Relaxed point defects in TaAsMg4Cu6O12 (C2/m)

Each is one defect in a periodic cell, named by the atoms that it adds and removes. Nearby atoms may have rearranged, and its site needn't be the most stable one. Unless it was free, the lattice is the bulk crystal's, which may come from another functional.

Cu in place of one As atom (As3Cu25Mg16O48Ta4, charge -3, atomic moments summing to 1 μB), relaxed in r2SCAN:
96
Lattice="-1.5629 0 10.3952 -0.7814 9.1219 5.1976 -11.5295 0 0.0268" pbc="T T T"
O -10.619 1.461 0.988
O -4.948 0.013 1.2
Cu -3.102 0.085 1.427
Cu -8.85 1.425 1.416
O -7.021 1.356 1.675
As -6.157 0 2.606
Mg -0.411 1.62 2.584
Mg -6.171 2.999 2.607
O -5.311 1.363 3.544
O -11.007 3.017 3.658
O -5.255 4.546 3.661
O -10.936 6.199 3.744
Cu -9.209 0.034 3.773
Cu -3.477 1.435 3.8
Cu -3.407 4.562 3.833
Cu -9.241 3.023 3.899
Cu -9.193 6.2 3.989
O -1.644 4.572 4.143
O -1.705 1.459 4.233
O -7.419 3.082 4.245
O -7.373 6.051 4.247
Mg -6.539 1.48 5.21
Mg -12.285 3.107 5.167
Ta -6.502 4.557 5.204
Mg -12.266 6.023 5.176
Mg -6.509 7.638 5.218
O -11.415 1.475 6.217
O -5.633 3.055 6.203
O -5.621 6.051 6.213
O -11.415 7.658 6.239
O -11.471 4.558 6.452
Cu -9.604 7.684 6.526
Cu -9.615 1.41 6.55
Cu -3.827 3.156 6.567
Cu -3.817 5.945 6.568
O -2.052 0.015 6.727
Cu -9.645 4.576 6.652
O -7.8 4.562 6.729
O -2.057 9.079 6.725
O -7.789 1.355 6.862
O -2.011 3.19 6.851
O -2.005 5.926 6.856
O -7.777 7.754 6.864
Mg -1.171 1.561 7.791
Mg -6.943 2.999 7.804
As -1.175 4.558 7.794
Mg -6.931 6.118 7.808
Mg -1.173 7.556 7.796
O -6.097 1.363 8.748
O -6.086 7.762 8.75
O -11.868 3.191 8.756
O -11.863 5.925 8.761
O -11.815 0.037 8.887
O -6.077 4.554 8.884
O -11.82 9.101 8.885
Cu -10.057 3.171 9.046
Cu -4.231 4.541 8.963
Cu -10.047 5.962 9.048
Cu -4.27 1.431 9.086
Cu -4.259 7.706 9.061
O -2.406 4.558 9.163
O -8.148 9.12 9.214
O -2.459 1.457 9.373
O -8.253 3.066 9.4
O -8.241 6.062 9.41
O -2.46 7.64 9.396
Mg -7.365 1.478 10.394
Mg -1.608 3.092 10.436
Ta -7.373 4.559 10.411
Mg -1.588 6.009 10.445
Mg -7.334 7.636 10.403
Ta -1.563 9.119 10.391
O -6.5 3.065 11.365
O -6.454 6.034 11.367
O -12.169 7.657 11.38
O -12.229 4.543 11.468
Cu -4.68 2.915 11.624
O -6.504 9.119 11.594
Cu -4.632 6.091 11.711
Cu -10.467 4.555 11.781
Cu -10.397 7.682 11.814
Cu -4.663 9.084 11.841
O -2.938 2.916 11.868
O -8.619 4.57 11.953
O -2.866 6.098 11.955
O -8.563 7.754 12.07
Cu -1.953 4.557 12.99
Mg -7.702 6.118 13.005
Mg -13.463 7.496 13.029
As -7.714 9.117 13.003
O -6.853 7.761 13.938
Cu -5.024 7.691 14.196
Cu -10.77 9.031 14.184
O -8.924 9.103 14.41
O -3.255 7.655 14.625
Ta -2.344 9.119 15.588

Cu in place of one As atom (As3Cu25Mg16O48Ta4, charge -1, atomic moments summing to 0.9 μB), loosely relaxed in r2SCAN:
96
Lattice="-1.5629 0 10.3952 -0.7814 9.1219 5.1976 -11.5295 0 0.0268" pbc="T T T"
O -10.618 1.468 0.991
O -4.941 0.003 1.202
Cu -3.105 0.023 1.443
Cu -8.84 1.412 1.402
O -7.013 1.357 1.67
As -6.156 0 2.607
Mg -0.396 1.606 2.594
Mg -6.157 2.993 2.607
O -5.303 1.359 3.545
O -11.019 3.078 3.639
O -5.257 4.556 3.668
O -11.011 6.061 3.655
Cu -9.205 0.02 3.771
Cu -3.474 1.418 3.811
Cu -3.41 4.558 3.786
Cu -9.245 3.074 3.868
Cu -9.242 6.056 3.878
O -1.643 4.561 4.091
O -1.696 1.469 4.228
O -7.432 3.077 4.232
O -7.429 6.042 4.233
Mg -6.54 1.477 5.208
Mg -12.294 3.095 5.189
Ta -6.525 4.559 5.2
Mg -12.288 6.024 5.19
Mg -6.536 7.638 5.209
O -11.411 1.478 6.213
O -5.638 3.067 6.192
O -5.634 6.047 6.195
O -11.411 7.643 6.219
O -11.474 4.559 6.44
Cu -9.619 1.41 6.588
Cu -3.84 3.142 6.587
Cu -3.835 5.963 6.574
Cu -9.616 7.699 6.584
O -2.057 0.005 6.727
Cu -9.649 4.565 6.659
O -7.809 4.559 6.733
O -2.058 9.105 6.727
O -7.79 1.356 6.865
O -2.02 3.195 6.854
O -2.02 5.921 6.853
O -7.787 7.756 6.866
Mg -1.172 1.561 7.793
Mg -6.939 2.994 7.806
As -1.171 4.558 7.793
Mg -6.935 6.122 7.807
Mg -1.172 7.556 7.793
O -6.086 1.36 8.745
O -6.083 7.76 8.747
O -11.855 3.195 8.76
O -11.854 5.922 8.759
O -11.816 0.01 8.886
O -6.064 4.557 8.88
O -11.817 9.112 8.887
Cu -4.257 1.417 9.028
Cu -10.04 3.153 9.039
Cu -4.224 4.551 8.957
Cu -10.034 5.974 9.026
Cu -4.255 7.707 9.026
O -2.399 4.557 9.173
O -8.15 9.12 9.211
O -2.462 1.472 9.394
O -8.24 3.069 9.417
O -8.236 6.05 9.42
O -2.462 7.639 9.401
Mg -7.338 1.478 10.402
Mg -1.586 3.091 10.424
Ta -7.349 4.558 10.412
Mg -1.58 6.021 10.424
Mg -7.333 7.639 10.404
Ta -1.563 9.12 10.392
O -6.446 3.074 11.379
O -6.441 6.039 11.38
O -12.178 7.648 11.385
O -12.231 4.555 11.521
O -6.505 9.118 11.599
Cu -4.632 3.06 11.732
Cu -4.629 6.041 11.743
Cu -10.464 4.558 11.825
Cu -10.4 7.699 11.803
Cu -4.668 9.099 11.843
O -8.617 4.56 11.943
O -2.863 3.054 11.957
O -2.856 6.038 11.973
O -8.571 7.757 12.067
Cu -1.954 4.557 12.99
Mg -7.717 6.122 13.005
Mg -13.478 7.51 13.019
As -7.718 9.117 13.005
O -6.861 7.759 13.942
Cu -5.034 7.704 14.211
Cu -10.769 9.092 14.17
O -8.932 9.113 14.409
O -3.256 7.648 14.622
Ta -2.344 9.119 15.59

Mg in place of one O atom (As4Cu24Mg17O47Ta4, charge +2), loosely relaxed in r2SCAN:
96
Lattice="-1.5629 0 10.3952 -0.7814 9.1219 5.1976 -11.5295 0 0.0268" pbc="T T T"
O -10.604 1.482 0.99
Cu -8.789 1.421 1.424
O -6.947 1.397 1.705
Mg -6.203 3.071 2.546
As -6.044 0.004 2.64
Mg -0.445 1.533 2.567
Cu -3.843 0.886 3.515
O -11.055 3.157 3.509
O -11.124 5.87 3.544
Cu -3.454 5.145 3.574
O -11.072 0.035 3.709
Cu -9.194 3.069 3.72
O -5.239 4.553 3.694
Cu -9.196 0.067 3.777
Cu -9.286 5.929 3.801
O -7.338 0.034 4.046
O -1.663 4.469 4.023
O -1.897 1.453 4.193
O -7.386 3.011 4.187
O -7.49 6.001 4.225
Mg -2.987 3.017 4.711
Ta -6.572 4.548 5.207
Mg -0.8 6.04 5.187
Mg -6.578 7.614 5.202
Ta -12.239 9.11 5.218
Mg -6.673 1.463 5.292
Mg -11.922 3.08 5.281
O -11.442 1.424 6.192
O -5.663 3.039 6.198
O -5.651 6.001 6.169
O -11.377 7.617 6.199
O -5.668 9.063 6.282
O -11.482 4.6 6.428
Cu -3.863 5.986 6.548
Cu -3.859 9.05 6.474
Cu -3.951 0.031 6.615
Cu -9.654 1.344 6.63
Cu -9.577 7.756 6.628
O -2.081 3.184 6.717
O -7.833 4.538 6.73
Cu -9.657 4.604 6.703
O -2.043 9.093 6.698
O -2.048 5.912 6.83
O -7.842 1.352 6.92
O -7.747 7.793 6.9
Cu -3.977 3.015 6.991
Mg -1.229 1.528 7.762
Mg -6.983 2.978 7.828
As -1.202 4.568 7.773
Mg -6.97 6.109 7.799
Mg -12.691 7.55 7.801
O -6.101 1.344 8.746
O -11.907 3.176 8.688
O -11.892 5.903 8.755
O -6.075 7.609 8.792
O -6.086 4.537 8.877
Cu -4.285 1.374 9.047
Cu -10.072 3.124 9.003
Cu -4.262 4.594 8.994
Cu -10.072 5.955 9.043
Cu -4.28 7.521 9.046
O -2.431 4.524 9.157
O -2.485 1.448 9.408
O -8.279 3.057 9.434
O -8.281 6.037 9.413
O -2.484 7.594 9.376
Mg -7.336 1.459 10.411
Mg -1.59 3.046 10.361
Ta -7.396 4.559 10.379
Mg -1.584 6.016 10.377
Mg -7.367 7.628 10.4
Ta -1.634 9.078 10.368
O -6.451 3.089 11.383
O -6.457 6.029 11.37
O -12.249 7.631 11.379
O -12.319 4.534 11.579
Cu -4.648 5.974 11.645
O -6.554 9.119 11.602
Cu -4.666 3.129 11.77
Cu -10.487 4.563 11.823
Cu -10.443 7.693 11.793
O -8.652 4.589 11.93
O -2.904 9.104 11.898
O -2.846 3.167 12.047
O -2.852 5.888 12.042
O -8.614 7.752 12.07
As -1.974 4.521 12.957
Mg -7.764 6.126 12.989
Mg -2.004 7.538 12.977
As -7.754 9.099 13.022
O -6.881 7.733 13.934
O -12.611 9.096 14.039
Cu -10.776 9.09 14.16
Cu -5.063 7.714 14.256
O -8.953 9.094 14.42
O -3.259 7.625 14.618

Mg in place of one O atom (As4Cu24Mg17O47Ta4, charge +4), loosely relaxed in r2SCAN:
96
Lattice="-1.5629 0 10.3952 -0.7814 9.1219 5.1976 -11.5295 0 0.0268" pbc="T T T"
Ta -11.49 0.024 0.147
O -10.653 1.554 1.135
Cu -8.862 1.423 1.466
O -7.033 1.327 1.646
O -1.24 0.012 1.681
Mg -0.577 1.739 2.537
Mg -6.2 2.996 2.58
O -5.353 1.328 3.539
O -11.125 3.251 3.576
O -5.312 4.537 3.636
O -11.08 5.96 3.632
Cu -3.502 1.366 3.82
Cu -3.475 4.582 3.766
Cu -9.315 3.341 3.876
Cu -9.257 6.033 3.864
O -1.642 4.597 4.03
Cu -8.956 1.063 4.06
O -1.663 1.461 4.193
O -7.512 3.048 4.211
O -7.468 6.044 4.202
O -1.662 7.668 4.396
Mg -6.48 1.5 5.235
Mg -0.802 3.094 5.219
Ta -6.547 4.56 5.184
Mg -6.514 7.625 5.159
Mg -12.312 6.013 5.281
Ta -1.151 0.025 5.426
Cu -9.515 7.85 5.705
O -5.649 6.042 6.142
O -11.465 1.402 6.152
O -5.651 3.086 6.167
O -5.726 9.107 6.372
Cu -9.652 1.376 6.48
O -11.493 4.536 6.467
Cu -3.864 5.919 6.523
O -11.296 7.718 6.468
Cu -3.862 3.13 6.598
Cu -3.879 9.116 6.649
Cu -3.989 0.001 6.719
Cu -9.664 4.523 6.661
O -7.839 4.561 6.702
O -7.836 1.355 6.825
O -2.053 5.854 6.84
O -7.862 7.716 6.837
O -2.033 3.149 6.899
O -2.181 0.022 6.985
Mg -1.35 7.437 7.744
Mg -6.958 2.988 7.78
As -1.206 4.531 7.823
Mg -6.852 6.077 7.77
As -6.916 9.113 7.752
Mg -1.198 1.606 7.941
Mg -9.37 7.538 8.186
O -6.093 1.35 8.693
O -6.109 7.757 8.71
O -11.866 3.203 8.828
O -11.89 5.927 8.795
Cu -9.972 0.04 8.902
O -6.085 4.555 8.866
O -11.804 0.033 8.959
Cu -10.045 3.064 9.021
Cu -4.246 4.542 8.967
Cu -4.269 7.767 9.017
Cu -4.278 1.395 9.091
O -8.28 8.979 9.117
O -2.416 4.568 9.214
O -8.331 6.096 9.333
O -8.262 3.057 9.386
Cu -10.164 5.556 9.411
O -2.436 7.701 9.393
O -2.481 1.466 9.568
Mg -7.326 1.476 10.361
Mg -1.596 3.134 10.447
Ta -7.366 4.544 10.378
Mg -1.612 6.074 10.42
Mg -7.315 7.621 10.415
O -6.46 6.029 11.336
O -6.488 3.084 11.353
O -12.257 7.768 11.358
O -6.556 9.11 11.548
Cu -4.701 3.24 11.744
O -12.317 4.641 11.659
Cu -10.448 7.747 11.734
Cu -4.667 6.022 11.79
Cu -10.491 4.645 11.855
O -8.669 4.572 11.892
O -2.885 3.328 12.04
O -8.624 7.753 12.043
O -2.837 6.031 12.113
As -2.015 4.637 13.02
Mg -7.738 6.12 12.972
As -7.742 9.107 12.973
Mg -13.485 7.565 13.163
O -6.856 7.754 13.893
Cu -5.038 7.707 14.305
O -8.942 9.115 14.381

Mg in place of one O atom (As4Cu24Mg17O47Ta4, charge -2), loosely relaxed in r2SCAN:
96
Lattice="-1.5629 0 10.3952 -0.7814 9.1219 5.1976 -11.5295 0 0.0268" pbc="T T T"
O -4.925 0.032 1.003
O -10.652 1.477 1.033
Cu -3.144 0.149 1.407
Cu -8.855 1.541 1.377
O -7.03 1.502 1.605
As -6.249 0.099 2.476
Mg -0.394 1.536 2.63
Mg -6.047 3.073 2.605
As -0.396 4.54 2.618
Cu -3.408 2.209 3.634
O -11.053 3.189 3.584
O -11.087 5.907 3.58
O -5.301 4.648 3.7
Cu -9.205 3.138 3.795
Cu -3.455 4.646 3.812
Cu -9.272 5.978 3.849
O -1.604 4.541 4.027
O -7.502 0.01 4.06
Mg -4.371 0.088 4.158
O -7.389 3.055 4.16
O -1.628 1.459 4.261
O -7.504 6.047 4.258
Ta -6.556 4.577 5.22
Mg -0.784 6.023 5.215
Mg -6.523 7.637 5.205
Ta -0.791 9.102 5.223
Mg -6.778 1.49 5.283
Mg -12.298 3.053 5.251
O -5.426 0.126 5.749
O -5.694 3.105 6.19
O -5.662 6.025 6.214
O -11.436 7.613 6.234
O -11.453 1.472 6.254
O -11.513 4.545 6.435
Cu -3.862 3.084 6.458
Cu -9.677 1.545 6.622
Cu -3.866 5.936 6.571
Cu -9.639 7.69 6.636
Cu -3.886 0.092 6.748
Cu -9.68 4.569 6.675
O -7.855 4.615 6.737
O -2.079 9.116 6.738
O -7.908 1.567 6.869
O -2.045 3.179 6.865
O -2.046 5.9 6.866
O -7.8 7.787 6.854
Mg -1.186 1.543 7.825
Mg -6.97 3.035 7.824
As -1.201 4.533 7.809
Mg -6.931 6.14 7.821
Mg -1.206 7.54 7.815
As -6.916 0.005 7.867
O -11.879 3.181 8.778
O -11.88 5.894 8.768
O -6.029 1.634 8.881
O -6.078 4.55 8.879
O -5.902 7.417 8.899
O -11.869 9.073 8.884
Cu -9.981 0 8.988
Cu -10.06 3.144 9.047
Cu -4.243 4.437 8.988
Cu -10.055 6.003 9.033
Cu -4.133 6.975 9.027
Cu -4.256 1.567 9.113
Cu -10.062 9.045 9.055
O -2.404 4.532 9.225
O -8.162 0.005 9.251
O -2.451 1.47 9.44
O -8.285 3.129 9.443
O -8.259 6.054 9.391
O -2.442 7.587 9.458
Mg -7.318 1.539 10.361
Mg -1.567 3.06 10.418
Ta -7.348 4.609 10.401
Mg -7.35 7.655 10.384
Ta -1.587 9.112 10.42
Mg -13.065 6.023 10.456
O -6.439 3.131 11.347
O -6.433 6.038 11.41
O -12.203 7.609 11.434
O -12.273 4.541 11.633
Cu -4.638 3.109 11.744
Cu -10.397 7.57 11.718
Cu -4.639 5.959 11.773
Cu -10.435 4.566 11.869
O -8.606 4.562 11.952
O -8.617 7.614 11.975
O -2.822 9.092 11.99
O -2.804 3.179 12.074
O -2.812 5.894 12.071
Mg -7.755 6.149 13.01
Mg -13.475 7.542 13.04
O -6.818 7.53 14.095
O -12.601 9.106 14.125
Cu -5.034 7.576 14.285
O -3.229 7.616 14.632

Mg in place of one O atom (As4Cu24Mg17O47Ta4, charge -4), loosely relaxed in r2SCAN:
96
Lattice="-1.5629 0 10.3952 -0.7814 9.1219 5.1976 -11.5295 0 0.0268" pbc="T T T"
O -10.594 1.48 1.028
Cu -3.046 0.015 1.259
Cu -8.777 1.519 1.317
O -1.225 0.02 1.488
O -6.985 1.539 1.564
Mg -6.115 3.05 2.55
As -5.983 0.029 2.609
Mg -11.902 1.51 2.633
As -0.413 4.505 2.632
Cu -3.701 1.623 3.144
O -11.079 3.14 3.596
Cu -3.479 4.037 3.643
O -11.073 5.872 3.593
O -5.308 4.61 3.652
Cu -9.236 3.126 3.856
Cu -9.259 5.908 3.883
O -1.643 4.51 3.985
O -1.698 1.315 4.134
O -7.403 3.042 4.166
O -7.474 6.039 4.219
Mg -6.873 1.443 5.232
Mg -0.944 2.995 5.194
Ta -6.494 4.569 5.18
Mg -0.821 6.014 5.185
Mg -6.544 7.644 5.181
Mg -4.07 1.835 5.567
O -5.31 0.276 5.714
O -11.5 1.451 6.209
O -5.576 3.115 6.158
O -5.681 6.04 6.192
O -11.352 7.621 6.198
O -5.616 9.11 6.176
O -11.53 4.495 6.299
O -2.496 2.55 6.457
Cu -9.699 4.472 6.505
Cu -3.889 6.244 6.491
Cu -9.711 1.564 6.614
Cu -9.56 7.788 6.581
O -7.857 4.568 6.671
O -2.103 6.236 6.672
O -7.743 7.811 6.828
O -7.916 1.571 6.864
Cu -3.748 3.862 7.134
Mg -1.327 1.527 7.746
Mg -6.953 3.05 7.797
As -1.257 4.566 7.803
Mg -7.015 6.137 7.755
Mg -1.188 7.561 7.778
As -6.868 0.026 7.852
O -6.032 7.535 8.728
O -11.906 3.059 8.798
O -6.123 4.619 8.839
O -11.905 5.922 8.775
O -6.036 1.661 8.879
O -11.824 9.056 8.876
Cu -9.946 0.072 8.954
Cu -10.094 3.029 9.041
Cu -4.252 7.523 9.044
Cu -10.014 8.993 9.039
Cu -10.088 6.054 9.059
O -8.127 0.013 9.226
Cu -4.27 1.616 9.216
Cu -4.342 4.64 9.311
O -8.239 9.088 9.289
O -2.462 1.434 9.448
O -8.299 3.145 9.401
O -8.283 6.092 9.373
O -2.463 7.571 9.41
O -2.564 4.562 9.578
Mg -7.316 1.531 10.383
Mg -1.577 3.056 10.416
Ta -7.416 4.621 10.358
Mg -1.575 6.017 10.439
Mg -7.241 7.714 10.365
Ta -1.616 9.087 10.375
O -6.433 3.188 11.285
O -6.42 6.064 11.355
O -12.155 7.577 11.382
Cu -10.342 7.581 11.642
Cu -4.621 3.128 11.662
O -12.268 4.529 11.67
Cu -4.628 5.956 11.762
Cu -4.671 8.559 11.795
Cu -10.446 4.582 11.893
O -8.616 4.605 11.934
O -2.826 8.921 11.932
O -8.558 7.654 11.956
O -2.797 3.138 12.084
O -2.81 5.895 12.122
Mg -7.716 6.16 12.989
Mg -13.397 7.507 13.024
O -12.563 9.117 14.045
O -6.785 7.544 14.081
Cu -4.992 7.628 14.275
O -3.179 7.655 14.582
Ta -13.781 9.105 15.608

Mg in place of one O atom (As4Cu24Mg17O47Ta4, charge +1, atomic moments summing to 0.7 μB), loosely relaxed in r2SCAN:
96
Lattice="-1.5629 0 10.3952 -0.7814 9.1219 5.1976 -11.5295 0 0.0268" pbc="T T T"
O -10.645 1.485 0.986
Cu -8.839 1.455 1.367
O -7.02 1.402 1.643
Mg -6.174 3.04 2.547
Mg -11.91 1.542 2.627
Cu -4.197 1.003 3.467
O -10.999 3.206 3.515
Cu -3.465 5.07 3.619
O -11.127 5.893 3.553
Cu -9.151 3.123 3.715
O -5.278 4.61 3.668
Cu -9.292 5.956 3.822
O -1.659 4.48 4.018
O -7.381 0.002 4.057
O -7.358 3.002 4.183
O -7.501 6.015 4.228
O -1.536 1.569 4.299
Mg -2.925 2.864 4.605
Ta -6.563 4.55 5.197
Mg -0.818 6.027 5.188
Mg -6.573 7.616 5.188
Ta -12.297 9.104 5.227
Mg -6.601 1.454 5.26
Mg -11.88 3.026 5.295
O -5.672 3.07 6.215
O -5.655 6.011 6.165
O -11.424 7.613 6.201
O -5.679 9.069 6.235
O -11.369 1.406 6.301
O -11.486 4.59 6.431
Cu -3.868 5.973 6.55
Cu -3.886 9.11 6.542
Cu -3.922 0.047 6.563
Cu -9.623 7.712 6.605
Cu -9.597 1.324 6.672
O -7.841 4.549 6.72
Cu -9.662 4.634 6.701
O -2.063 9.114 6.729
O -2.059 3.179 6.752
O -2.054 5.907 6.838
O -7.793 1.346 6.889
Cu -3.951 3.061 6.911
O -7.789 7.772 6.876
Mg -1.212 1.529 7.788
Mg -6.981 2.98 7.812
As -1.208 4.558 7.78
Mg -6.959 6.102 7.794
Mg -1.196 7.548 7.788
As -6.926 9.12 7.802
O -6.1 1.341 8.732
O -11.908 3.185 8.722
O -11.902 5.906 8.757
O -6.083 7.584 8.794
O -6.092 4.528 8.869
O -11.82 9.089 8.884
Cu -4.287 1.385 9.018
Cu -10.076 3.126 9.025
Cu -4.27 4.585 8.98
Cu -10.078 5.967 9.04
Cu -9.985 9.102 9.001
Cu -4.292 7.634 9.069
O -2.44 4.536 9.167
O -2.495 1.457 9.403
O -8.276 3.05 9.413
O -8.283 6.024 9.406
O -2.492 7.646 9.41
Mg -7.346 1.454 10.389
Mg -1.617 3.055 10.374
Ta -7.392 4.549 10.377
Mg -1.598 6.032 10.383
Mg -7.35 7.614 10.391
Ta -1.562 9.102 10.389
O -6.453 3.076 11.363
O -6.461 6.012 11.37
O -12.218 7.608 11.407
O -12.325 4.545 11.577
O -6.531 9.1 11.59
Cu -4.656 5.973 11.68
Cu -4.679 3.067 11.846
Cu -10.489 4.549 11.805
Cu -10.42 7.676 11.791
O -8.654 4.567 11.922
O -2.875 9.117 11.894
O -2.855 5.895 12.048
O -2.84 3.164 12.078
O -8.596 7.746 12.052
As -1.971 4.533 12.969
Mg -7.781 6.12 12.979
Mg -2.001 7.545 12.982
As -7.736 9.094 13.004
O -6.889 7.725 13.917
O -12.623 9.088 14.079
Cu -5.076 7.693 14.229
Cu -10.783 9.074 14.162
O -8.954 9.091 14.392
O -3.281 7.621 14.614

Mg in place of one O atom (As4Cu24Mg17O47Ta4, charge +3, atomic moments summing to 0.6 μB), loosely relaxed in r2SCAN:
96
Lattice="-1.5629 0 10.3952 -0.7814 9.1219 5.1976 -11.5295 0 0.0268" pbc="T T T"
Ta -0.058 0.014 0.019
O -10.653 1.495 1.034
O -4.963 0.009 1.206
Cu -3.109 0.002 1.452
Cu -8.887 1.378 1.527
O -1.251 -0.001 1.63
O -7.041 1.354 1.697
Mg -0.471 1.676 2.532
As -6.126 0.044 2.616
Mg -6.192 3.021 2.616
O -11.099 3.229 3.549
O -5.314 1.376 3.568
O -11.082 5.94 3.586
O -5.3 4.573 3.667
Cu -3.465 1.398 3.817
Cu -9.285 3.167 3.841
Cu -3.461 4.577 3.757
Cu -9.273 6.006 3.895
O -1.628 4.572 3.995
Cu -9.405 0.672 4.13
O -1.627 1.463 4.163
O -7.492 3.082 4.228
O -7.48 6.061 4.237
Mg -6.58 1.503 5.221
Mg -0.784 3.094 5.191
Ta -6.551 4.568 5.206
Mg -0.806 6.03 5.198
Mg -6.545 7.643 5.2
Ta -1.03 0.017 5.346
Cu -9.556 7.744 5.932
O -11.471 1.446 6.199
O -5.669 3.089 6.19
O -5.651 6.068 6.169
O -11.414 7.639 6.216
O -5.773 0.051 6.405
O -11.494 4.545 6.429
Cu -9.669 1.414 6.547
Cu -3.871 3.131 6.591
Cu -3.864 5.949 6.554
Cu -3.972 0.065 6.708
Cu -9.665 4.572 6.658
O -7.836 4.592 6.74
O -2.047 5.877 6.833
O -2.148 0.012 6.853
O -7.857 1.385 6.869
O -2.039 3.169 6.859
O -7.874 7.738 6.914
Mg -1.24 7.46 7.721
As -6.985 0.021 7.809
Mg -6.972 3.014 7.804
As -1.197 4.536 7.789
Mg -6.841 6.101 7.799
Mg -1.192 1.598 7.87
Mg -9.284 7.6 8.406
O -6.136 1.38 8.744
O -6.082 7.785 8.742
O -11.864 3.19 8.781
O -11.856 5.907 8.761
O -11.839 0.018 8.919
O -6.075 4.572 8.893
Cu -10.008 0.007 8.984
Cu -10.045 3.056 9.003
Cu -4.233 4.546 8.965
Cu -4.231 7.774 8.979
Cu -4.313 1.441 9.053
O -8.191 0.007 9.223
O -2.401 4.566 9.191
O -8.216 9.082 9.208
O -8.269 3.096 9.424
Cu -10.132 5.516 9.387
O -8.294 6.124 9.396
O -2.396 7.694 9.35
O -2.512 1.495 9.464
Mg -7.364 1.495 10.401
Mg -1.58 3.112 10.405
Ta -7.339 4.558 10.418
Mg -1.582 6.061 10.386
Mg -7.238 7.662 10.47
O -6.468 3.094 11.386
O -6.45 6.048 11.386
O -12.23 7.722 11.369
O -12.296 4.605 11.619
Cu -10.413 7.797 11.666
Cu -4.667 3.197 11.76
Cu -10.475 4.608 11.844
Cu -4.652 5.996 11.794
O -8.651 4.588 11.921
O -2.845 3.269 12.025
O -8.609 7.786 12.049
O -2.82 5.984 12.062
As -1.989 4.604 12.989
Mg -7.765 6.144 13.004
Mg -13.477 7.548 13.093
O -6.904 7.783 13.922
Cu -5.084 7.727 14.231
O -3.286 7.652 14.649

Mg in place of one O atom (As4Cu24Mg17O47Ta4, charge -1, atomic moments summing to 0.7 μB), loosely relaxed in r2SCAN:
96
Lattice="-1.5629 0 10.3952 -0.7814 9.1219 5.1976 -11.5295 0 0.0268" pbc="T T T"
O -4.897 0.038 1.023
O -10.65 1.483 1.054
Cu -3.106 0.091 1.338
Cu -8.852 1.511 1.392
O -7.03 1.495 1.611
As -6.186 0.137 2.521
Mg -6.193 3.119 2.55
Mg -0.415 1.52 2.632
As -0.42 4.534 2.626
Cu -3.303 2.262 3.591
O -11.103 3.17 3.595
O -11.1 5.887 3.593
O -5.321 4.598 3.67
Cu -9.252 3.121 3.814
Cu -3.485 4.676 3.802
Cu -9.278 5.964 3.846
O -7.465 0.018 4.03
O -1.638 4.538 4.034
Mg -4.244 0.078 4.165
O -7.428 3.051 4.158
O -7.503 6.055 4.246
O -1.72 1.406 4.27
Mg -0.803 3.046 5.235
Ta -6.582 4.577 5.21
Mg -6.51 7.646 5.204
Mg -6.776 1.494 5.276
Mg -12.313 6.021 5.259
Ta -12.275 9.093 5.261
O -5.38 0.166 5.71
O -11.464 1.478 6.238
O -5.688 3.103 6.168
O -5.654 6.013 6.195
O -11.398 7.604 6.256
O -11.522 4.533 6.439
Cu -3.881 3.098 6.527
Cu -9.68 1.538 6.608
Cu -3.859 5.929 6.551
Cu -9.688 4.555 6.676
O -7.859 4.612 6.73
Cu -9.595 7.717 6.658
O -2.062 9.099 6.743
Cu -3.888 0.092 6.778
O -7.906 1.55 6.87
O -2.059 3.173 6.88
O -2.046 5.901 6.877
O -7.75 7.828 6.885
Mg -1.19 1.534 7.829
Mg -6.966 3.028 7.821
As -1.201 4.531 7.816
Mg -6.921 6.15 7.809
Mg -1.196 7.539 7.823
As -6.904 0.01 7.859
O -11.888 3.175 8.781
O -11.885 5.893 8.783
O -6.016 1.637 8.886
O -6.074 4.557 8.87
O -5.892 7.471 8.858
O -11.864 9.089 8.91
Cu -10.065 3.142 9.042
Cu -4.243 4.417 8.983
Cu -10.055 6.007 9.032
Cu -4.13 6.92 8.982
Cu -10.043 9.073 9.036
Cu -4.246 1.559 9.125
O -8.141 0.007 9.25
O -2.408 4.524 9.23
O -8.286 3.127 9.437
O -8.251 6.073 9.38
O -2.444 1.45 9.452
O -2.462 7.589 9.465
Mg -7.312 1.542 10.368
Mg -1.578 3.047 10.426
Ta -7.36 4.615 10.378
Mg -7.323 7.674 10.377
Mg -13.083 6.008 10.463
Ta -13.093 9.084 10.475
O -6.461 3.144 11.384
O -6.434 6.044 11.39
O -12.209 7.591 11.444
O -12.305 4.526 11.643
Cu -4.653 3.15 11.707
Cu -10.394 7.586 11.721
Cu -4.646 5.968 11.772
Cu -10.474 4.586 11.859
O -8.646 4.61 11.912
O -8.606 7.649 11.968
O -2.822 9.078 11.999
O -2.835 3.169 12.082
O -2.827 5.896 12.083
Mg -7.754 6.159 12.999
Mg -13.483 7.53 13.06
O -6.805 7.529 14.088
O -12.579 9.099 14.126
Cu -10.741 9.121 14.188
Cu -5.026 7.57 14.302
O -3.223 7.616 14.655
